Relaxed structures: P-4m2 InGaP2(100) [zincblende (110)] on Fm-3m NaBr(100)

3 cells of InGaP2(100) on 4 of NaBr(100), with [001] along [001]; the film is strained by +3.2% and −1.5% in the plane and −0.9% along its normal. The learned potential PET-MAD placed the film on the substrate, for up to three pairs of terminations. DFT then relaxed up to 6 Å on each side of the interface, with the rest of the substrate held and the rest of the film rigid, and the same atoms of each slab alone.

The interface (28 Br, 18 Ga, 18 In, 28 Na and 36 P atoms), relaxed in r2SCAN+rVV10:
128
Lattice="4.165 4.165 0 -8.3299 8.3299 0 0 0 56" pbc="T T F"
Br -2.081 6.242 6.501
Br 2.084 6.242 6.501
Br -6.246 10.407 6.501
Br -2.081 10.407 6.501
Na -4.162 4.162 6.631
Na 0.003 4.162 6.631
Na -8.327 8.327 6.631
Na -4.162 8.327 6.631
Na -2.074 2.085 9.492
Br 0 4.162 9.529
Na -6.239 6.25 9.492
Na -2.074 6.25 9.492
Br -4.165 8.327 9.529
Br 0 8.327 9.529
Na -6.239 10.415 9.492
Br -4.165 12.492 9.529
Na 0 0 12.462
Br -2.083 2.083 12.462
Br 2.083 2.083 12.462
Na -4.165 4.165 12.462
Na 0 4.165 12.462
Br -6.247 6.247 12.462
Br -2.083 6.247 12.462
Na -4.165 8.33 12.462
Br 0 0 15.407
Na -2.082 2.082 15.407
Na 2.083 2.083 15.407
Br -4.165 4.165 15.407
Br 0 4.165 15.407
Na -6.247 6.247 15.407
Na -2.083 6.247 15.407
Br -4.165 8.33 15.407
Na 0 0 18.352
Br -2.082 2.082 18.352
Br 2.083 2.083 18.352
Na -4.165 4.165 18.352
Na 0 4.165 18.352
Br -6.247 6.247 18.352
Br -2.083 6.247 18.352
Na -4.165 8.33 18.352
Br -0.017 0.026 21.277
Br -4.133 4.146 21.281
Na 2.077 6.237 21.271
Na -2.079 6.258 21.263
Br -4.164 8.324 21.292
Na -6.236 10.409 21.255
Br -0.005 4.158 21.384
Na -2.085 10.408 21.399
Br -2.063 6.275 24.076
Br -6.213 10.417 24.06
Na -4.135 4.201 24.182
Na -8.288 8.347 24.181
Na -4.175 8.31 24.397
Br -2.084 10.406 24.436
Na -0.014 4.139 24.626
Br 2.089 6.225 25.003
P 1.645 2.994 27.438
P -1.085 5.717 27.441
P -3.908 8.501 27.43
In 1.362 5.441 27.813
In -1.524 8.097 27.949
In -4.304 10.887 27.944
Ga 0.846 2.17 29.494
P -1.498 2.574 29.505
Ga -1.907 4.915 29.496
P -4.278 5.322 29.482
Ga -4.745 7.659 29.478
P -7.081 8.128 29.482
P 1.774 3.069 31.508
In 1.523 5.597 31.494
P -1.005 5.848 31.507
In -1.259 8.373 31.502
P -3.793 8.611 31.48
In -4.031 11.145 31.502
Ga 0.826 2.124 33.469
P -1.517 2.554 33.47
Ga -1.95 4.9 33.469
P -4.294 5.331 33.47
Ga -4.727 7.677 33.469
P -7.07 8.108 33.47
P 1.772 3.08 35.444
In 1.516 5.6 35.445
P -1.005 5.857 35.444
In -1.261 8.377 35.445
P -3.781 8.633 35.444
In -4.037 11.153 35.445
Ga 0.826 2.124 37.42
P -1.517 2.554 37.42
Ga -1.95 4.9 37.42
P -4.294 5.331 37.42
Ga -4.727 7.677 37.42
P -7.07 8.108 37.42
P 1.772 3.08 39.395
In 1.516 5.6 39.395
P -1.005 5.857 39.395
In -1.261 8.377 39.395
P -3.781 8.633 39.395
In -4.037 11.153 39.395
Ga 0.826 2.124 41.37
P -1.517 2.554 41.37
Ga -1.95 4.9 41.37
P -4.294 5.331 41.37
Ga -4.727 7.677 41.37
P -7.07 8.108 41.37
P 1.772 3.08 43.345
In 1.516 5.6 43.345
P -1.005 5.857 43.345
In -1.261 8.377 43.345
P -3.781 8.633 43.345
In -4.037 11.153 43.345
Ga 0.811 2.111 45.285
P -1.54 2.536 45.349
Ga -1.966 4.887 45.285
P -4.317 5.313 45.349
Ga -4.742 7.664 45.285
P -7.093 8.089 45.349
P 1.789 3.086 47.243
P -0.988 5.862 47.243
P -3.764 8.639 47.243
In 1.529 5.601 47.412
In -1.248 8.378 47.412
In -4.025 11.154 47.412
Ga 0.566 1.865 48.811
Ga -2.21 4.641 48.811
Ga -4.987 7.418 48.811
P -1.581 2.493 49.504
P -4.358 5.27 49.504
P -7.135 8.046 49.504

The strained slab of P-4m2 InGaP2(100) [zincblende (110)] alone (18 Ga, 18 In and 36 P atoms), relaxed in r2SCAN+rVV10:
72
Lattice="4.165 4.165 0 -8.3299 8.3299 0 0 0 35.84" pbc="T T F"
P 1.647 2.943 6.87
P -1.13 5.721 6.87
P -3.906 8.497 6.87
In 1.242 5.315 7.44
In -1.535 8.092 7.44
In -4.311 10.868 7.441
Ga 0.831 2.127 8.938
Ga -1.945 4.904 8.938
Ga -4.722 7.681 8.938
P -1.519 2.553 8.965
P -4.296 5.33 8.965
P -7.072 8.107 8.965
P 1.761 3.06 10.962
In 1.516 5.591 10.979
P -1.016 5.836 10.962
In -1.261 8.367 10.979
P -3.792 8.613 10.962
In -4.038 11.144 10.979
Ga 0.827 2.126 12.941
P -1.517 2.557 12.942
Ga -1.95 4.903 12.941
P -4.293 5.333 12.942
Ga -4.727 7.679 12.941
P -7.07 8.11 12.942
P 1.772 3.083 14.916
In 1.516 5.603 14.917
P -1.004 5.859 14.916
In -1.26 8.379 14.917
P -3.781 8.636 14.916
In -4.037 11.156 14.917
Ga 0.827 2.126 16.892
P -1.517 2.557 16.892
Ga -1.95 4.903 16.892
P -4.293 5.333 16.892
Ga -4.727 7.679 16.892
P -7.07 8.11 16.892
P 1.772 3.083 18.867
In 1.516 5.603 18.867
P -1.004 5.859 18.867
In -1.26 8.379 18.867
P -3.781 8.636 18.867
In -4.037 11.156 18.867
Ga 0.827 2.126 20.842
P -1.517 2.557 20.842
Ga -1.95 4.903 20.842
P -4.293 5.333 20.842
Ga -4.727 7.679 20.842
P -7.07 8.11 20.842
P 1.772 3.083 22.817
In 1.516 5.603 22.817
P -1.004 5.859 22.817
In -1.26 8.379 22.817
P -3.781 8.636 22.817
In -4.037 11.156 22.817
Ga 0.811 2.113 24.756
P -1.54 2.538 24.821
Ga -1.965 4.89 24.756
P -4.316 5.315 24.821
Ga -4.742 7.667 24.756
P -7.093 8.092 24.821
P 1.789 3.088 26.715
P -0.988 5.865 26.715
P -3.764 8.641 26.715
In 1.529 5.604 26.884
In -1.248 8.38 26.884
In -4.024 11.157 26.884
Ga 0.567 1.867 28.283
Ga -2.21 4.644 28.283
Ga -4.987 7.42 28.283
P -1.581 2.496 28.976
P -4.358 5.272 28.976
P -7.135 8.049 28.976

The interface (28 Br, 18 Ga, 18 In, 28 Na and 36 P atoms), relaxed in r2SCAN+rVV10:
128
Lattice="4.165 4.165 0 -8.3299 8.3299 0 0 0 56" pbc="T T F"
Br -2.081 6.242 6.506
Br 2.084 6.242 6.506
Br -6.246 10.407 6.506
Br -2.081 10.407 6.506
Na -4.162 4.162 6.635
Na 0.003 4.162 6.635
Na -8.327 8.327 6.635
Na -4.162 8.327 6.635
Na -2.074 2.085 9.496
Br 0 4.162 9.534
Na -6.239 6.25 9.496
Na -2.074 6.25 9.496
Br -4.165 8.327 9.534
Br 0 8.327 9.534
Na -6.239 10.415 9.496
Br -4.165 12.492 9.534
Na 0 0 12.466
Br -2.083 2.083 12.466
Br 2.083 2.083 12.466
Na -4.165 4.165 12.466
Na 0 4.165 12.466
Br -6.247 6.247 12.466
Br -2.083 6.247 12.466
Na -4.165 8.33 12.466
Br 0 0 15.412
Na -2.082 2.082 15.412
Na 2.083 2.083 15.412
Br -4.165 4.165 15.412
Br 0 4.165 15.412
Na -6.247 6.247 15.412
Na -2.083 6.247 15.412
Br -4.165 8.33 15.412
Na 0 0 18.356
Br -2.082 2.082 18.356
Br 2.083 2.083 18.356
Na -4.165 4.165 18.356
Na 0 4.165 18.356
Br -6.247 6.247 18.356
Br -2.083 6.247 18.356
Na -4.165 8.33 18.356
Na -2.068 2.104 21.232
Br -0.023 0.048 21.302
Br -4.123 4.149 21.301
Na -2.079 6.269 21.268
Br -4.148 8.356 21.286
Na -6.234 10.424 21.271
Br 0.013 4.185 21.396
Na -6.227 6.271 21.389
Br 2.089 2.107 24.084
Br -2.07 6.267 24.076
Na -4.157 4.205 24.248
Na -8.301 8.348 24.245
Br -6.203 6.302 24.36
Na -4.132 8.374 24.376
Na 0.057 4.235 24.719
Br -2.005 2.197 25.361
P 1.822 3.295 27.424
P -0.933 6.056 27.425
P -3.734 8.825 27.407
Ga 1.308 5.537 27.94
Ga -1.583 8.191 28.089
Ga -4.372 10.976 28.088
In 0.783 2.245 29.503
In -1.983 5.016 29.503
In -4.802 7.76 29.489
P -1.724 2.508 29.643
P -4.514 5.251 29.648
P -7.311 8.045 29.647
P -3.688 8.874 31.534
P 1.878 3.334 31.555
Ga 1.454 5.687 31.595
P -0.898 6.111 31.556
Ga -1.336 8.453 31.613
Ga -4.11 11.226 31.614
In 0.761 2.22 33.552
P -1.759 2.476 33.551
In -2.015 4.996 33.552
P -4.536 5.253 33.551
In -4.792 7.773 33.552
P -7.312 8.03 33.551
P 1.893 3.339 35.527
Ga 1.46 5.685 35.527
P -0.883 6.116 35.527
Ga -1.317 8.461 35.527
P -3.66 8.892 35.527
Ga -4.093 11.238 35.527
In 0.761 2.22 37.502
P -1.759 2.476 37.502
In -2.015 4.996 37.502
P -4.536 5.253 37.502
In -4.792 7.773 37.502
P -7.312 8.03 37.502
P 1.893 3.339 39.477
Ga 1.46 5.685 39.477
P -0.883 6.116 39.477
Ga -1.317 8.461 39.477
P -3.66 8.892 39.477
Ga -4.093 11.238 39.477
In 0.761 2.22 41.452
P -1.759 2.476 41.452
In -2.015 4.996 41.452
P -4.536 5.253 41.452
In -4.792 7.773 41.452
P -7.312 8.03 41.452
P 1.893 3.339 43.428
Ga 1.46 5.685 43.427
P -0.883 6.116 43.428
Ga -1.317 8.461 43.427
P -3.66 8.892 43.428
Ga -4.093 11.238 43.427
In 0.758 2.204 45.377
P -1.775 2.447 45.41
In -2.018 4.981 45.377
P -4.551 5.223 45.41
In -4.795 7.757 45.377
P -7.328 8 45.41
P 1.886 3.322 47.399
Ga 1.457 5.669 47.427
P -0.891 6.098 47.399
Ga -1.32 8.445 47.427
P -3.667 8.875 47.399
Ga -4.097 11.222 47.427
In 0.482 1.925 48.924
In -2.294 4.702 48.924
In -5.071 7.479 48.924
P -1.885 2.333 49.504
P -4.662 5.109 49.504
P -7.439 7.886 49.504

The strained slab of P-4m2 InGaP2(100) [zincblende (110)] alone (18 Ga, 18 In and 36 P atoms), relaxed in r2SCAN+rVV10:
72
Lattice="4.165 4.165 0 -8.3299 8.3299 0 0 0 35.84" pbc="T T F"
P 1.826 3.29 6.855
P -0.95 6.066 6.855
P -3.727 8.844 6.856
Ga 1.187 5.428 7.568
Ga -1.589 8.204 7.568
Ga -4.367 10.981 7.569
In 0.773 2.238 8.948
In -2.003 5.015 8.948
In -4.78 7.791 8.948
P -1.743 2.499 9.124
P -4.52 5.275 9.124
P -7.296 8.052 9.124
P 1.869 3.334 11.014
P -0.908 6.111 11.014
P -3.684 8.887 11.014
Ga 1.443 5.685 11.082
Ga -1.333 8.462 11.082
Ga -4.11 11.238 11.082
In 0.759 2.228 13.023
P -1.762 2.485 13.022
In -2.018 5.005 13.023
P -4.538 5.261 13.022
In -4.795 7.782 13.023
P -7.315 8.038 13.022
P 1.891 3.348 14.998
Ga 1.457 5.694 14.998
P -0.886 6.124 14.998
Ga -1.319 8.47 14.998
P -3.662 8.901 14.998
Ga -4.096 11.247 14.998
In 0.759 2.228 16.973
P -1.762 2.485 16.973
In -2.018 5.005 16.973
P -4.538 5.261 16.973
In -4.795 7.782 16.973
P -7.315 8.038 16.973
P 1.891 3.348 18.949
Ga 1.457 5.694 18.948
P -0.886 6.124 18.949
Ga -1.319 8.47 18.948
P -3.662 8.901 18.949
Ga -4.096 11.247 18.948
In 0.759 2.228 20.923
P -1.762 2.485 20.923
In -2.018 5.005 20.923
P -4.538 5.261 20.923
In -4.795 7.782 20.923
P -7.315 8.038 20.923
P 1.891 3.348 22.899
Ga 1.457 5.694 22.898
P -0.886 6.124 22.899
Ga -1.319 8.47 22.898
P -3.662 8.901 22.899
Ga -4.096 11.247 22.898
In 0.756 2.213 24.848
In -2.021 4.989 24.848
In -4.798 7.766 24.848
P -1.777 2.455 24.881
P -4.554 5.232 24.881
P -7.331 8.008 24.881
P 1.883 3.33 26.87
Ga 1.454 5.677 26.898
P -0.893 6.107 26.87
Ga -1.323 8.454 26.898
P -3.67 8.884 26.87
Ga -4.099 11.231 26.898
In 0.48 1.934 28.395
In -2.297 4.71 28.395
In -5.074 7.487 28.395
P -1.888 2.341 28.975
P -4.665 5.118 28.975
P -7.441 7.894 28.975
